Relaxed crystal structures

CoSnO4 (R-3m), relaxed in r2SCAN+U+rVV10:
{"group": "R-3m", "cell": {"a": 3.055, "c": 25.598}, "sites": [["Co", "3a", 0, 0, 0], ["Sn", "3b", 0, 0, 0.5], ["O", "6c", 0, 0, 0.2076], ["O", "6c", 0, 0, 0.3658]]}

CoSnO4 (P21/c), relaxed in r2SCAN+U+rVV10:
{"group": "P2_1/c", "cell": {"a": 6.128, "b": 4.539, "c": 5.384, "beta": 124.86}, "sites": [["Co", "2a", 0, 0, 0], ["Sn", "2b", 0.5, 0, 0], ["O", "4e", 0.1336, 0.2878, 0.3022], ["O", "4e", 0.6639, 0.3393, 0.2936]]}

CoSnO4 (P2/m), relaxed in r2SCAN+U+rVV10:
{"group": "P2/m", "cell": {"a": 4.844, "b": 38.621, "c": 4.591, "beta": 89.93}, "sites": [["Co", "1a", 0, 0, 0], ["Co", "2j", 0.5, 0.0361, 0], ["Co", "2i", 0, 0.0721, 0], ["Co", "2j", 0.5, 0.1082, 0], ["Co", "2i", 0, 0.1444, 0], ["Co", "2j", 0.5, 0.1808, 0], ["Co", "2i", 0, 0.2161, 0], ["Sn", "2l", 0.5, 0.2496, 0.5], ["Sn", "2i", 0, 0.2927, 0], ["Sn", "2l", 0.5, 0.3335, 0.5], ["Sn", "2i", 0, 0.3755, 0], ["Sn", "2l", 0.5, 0.4168, 0.5], ["Sn", "2i", 0, 0.4585, 0], ["Sn", "1h", 0.5, 0.5, 0.5], ["O", "2m", 0.3331, 0, 0.2047], ["O", "4o", 0.8331, 0.0361, 0.2046], ["O", "4o", 0.3331, 0.0721, 0.2047], ["O", "4o", 0.8328, 0.1082, 0.2046], ["O", "4o", 0.3348, 0.1445, 0.2021], ["O", "4o", 0.8342, 0.1805, 0.2037], ["O", "4o", 0.3197, 0.213, 0.2289], ["O", "4o", 0.8374, 0.2511, 0.2223], ["O", "4o", 0.3234, 0.2919, 0.2897], ["O", "4o", 0.818, 0.334, 0.2073], ["O", "4o", 0.3162, 0.3752, 0.2949], ["O", "4o", 0.8152, 0.4169, 0.2043], ["O", "4o", 0.3148, 0.4584, 0.2963], ["O", "2n", 0.8147, 0.5, 0.2037]]}

CoSnO4 (P2/m), relaxed in r2SCAN+U+rVV10:
{"group": "P2/m", "cell": {"a": 4.806, "b": 8.746, "c": 4.481, "beta": 89.51}, "sites": [["Co", "1a", 0, 0, 0], ["Co", "2j", 0.5, 0.159, 0], ["Sn", "2k", 0, 0.3121, 0.5], ["Sn", "1e", 0.5, 0.5, 0], ["O", "2m", 0.3341, 0, 0.2087], ["O", "4o", 0.8225, 0.1482, 0.226], ["O", "4o", 0.3438, 0.3153, 0.2288], ["O", "2n", 0.8334, 0.5, 0.2812]]}

CoSnO4 (Pbcn), relaxed in r2SCAN+U+rVV10:
{"group": "Pbcn", "cell": {"a": 4.486, "b": 11.452, "c": 4.773}, "sites": [["Co", "4c", 0, 0.0634, 0.25], ["Sn", "4c", 0, 0.328, 0.25], ["O", "8d", 0.2293, 0.0504, 0.5668], ["O", "8d", 0.2233, 0.1826, 0.0958]]}

CoSnO4 (P2/c), relaxed in r2SCAN+U+rVV10:
{"group": "P2/c", "cell": {"a": 4.437, "b": 5.468, "c": 5.025, "beta": 86.73}, "sites": [["Co", "2f", 0.5, 0.6383, 0.25], ["Sn", "2e", 0, 0.1693, 0.25], ["O", "4g", 0.2471, 0.1242, 0.9043], ["O", "4g", 0.2806, 0.4014, 0.4365]]}

CoSnO4 (Cmcm), relaxed in r2SCAN+U+rVV10:
{"group": "Cmcm", "cell": {"a": 5.777, "b": 8.244, "c": 6.381}, "sites": [["Sn", "4a", 0, 0, 0], ["Co", "4c", 0, 0.3636, 0.25], ["O", "8f", 0, 0.2467, 0.0238], ["O", "8g", 0.2691, 0.487, 0.25]]}

CoSnO4 (P-1), relaxed in r2SCAN+U+rVV10:
{"group": "P-1", "cell": {"a": 4.656, "b": 4.656, "c": 11.831, "alpha": 78.78, "beta": 79.24, "gamma": 89.98}, "sites": [["Co", "2i", 0.0306, 0.2801, 0.4354], ["Co", "2i", 0.2793, 0.0335, 0.9355], ["Sn", "2i", 0.1691, 0.4177, 0.1692], ["Sn", "2i", 0.418, 0.1639, 0.6692], ["O", "2i", 0.0366, 0.207, 0.0497], ["O", "2i", 0.114, 0.8239, 0.6832], ["O", "2i", 0.1731, 0.2958, 0.8173], ["O", "2i", 0.2063, 0.4099, 0.5495], ["O", "2i", 0.2559, 0.9642, 0.4514], ["O", "2i", 0.297, 0.5143, 0.3162], ["O", "2i", 0.4115, 0.745, 0.0486], ["O", "2i", 0.4886, 0.1144, 0.1843]]}

CoSnO4 (Pbcn), relaxed in r2SCAN+U+rVV10:
{"group": "Pbcn", "cell": {"a": 4.518, "b": 23.408, "c": 4.824}, "sites": [["Co", "4c", 0, 0.0303, 0.25], ["Co", "4c", 0, 0.911, 0.25], ["Sn", "4c", 0, 0.6448, 0.25], ["Sn", "4c", 0, 0.7833, 0.25], ["O", "8d", 0.2052, 0.0296, 0.5866], ["O", "8d", 0.2313, 0.0837, 0.0697], ["O", "8d", 0.2236, 0.1473, 0.589], ["O", "8d", 0.2849, 0.2147, 0.0777]]}

CoSnO4 (Pnma), relaxed in r2SCAN+U+rVV10:
{"group": "Pnma", "cell": {"a": 9.683, "b": 5.712, "c": 4.613}, "sites": [["Co", "4a", 0, 0, 0], ["Sn", "4c", 0.2749, 0.25, 0.9927], ["O", "4c", 0.0808, 0.25, 0.7905], ["O", "4c", 0.4331, 0.25, 0.2822], ["O", "8d", 0.1599, 0.0012, 0.215]]}

CoSnO4 (Pbcn), relaxed in r2SCAN+U:
{"group": "Pbcn", "cell": {"a": 4.502, "b": 11.471, "c": 4.784}, "sites": [["Co", "4c", 0, 0.0634, 0.25], ["Sn", "4c", 0, 0.328, 0.25], ["O", "8d", 0.2288, 0.0505, 0.5669], ["O", "8d", 0.2224, 0.1826, 0.0952]]}

CoSnO4 (Pbcn), relaxed in r2SCAN+U:
{"group": "Pbcn", "cell": {"a": 4.55, "b": 23.438, "c": 4.832}, "sites": [["Co", "4c", 0, 0.0304, 0.25], ["Co", "4c", 0, 0.9108, 0.25], ["Sn", "4c", 0, 0.6448, 0.25], ["Sn", "4c", 0, 0.7833, 0.25], ["O", "8d", 0.2028, 0.0297, 0.5866], ["O", "8d", 0.2305, 0.0839, 0.07], ["O", "8d", 0.2223, 0.1474, 0.5882], ["O", "8d", 0.2867, 0.2147, 0.0763]]}
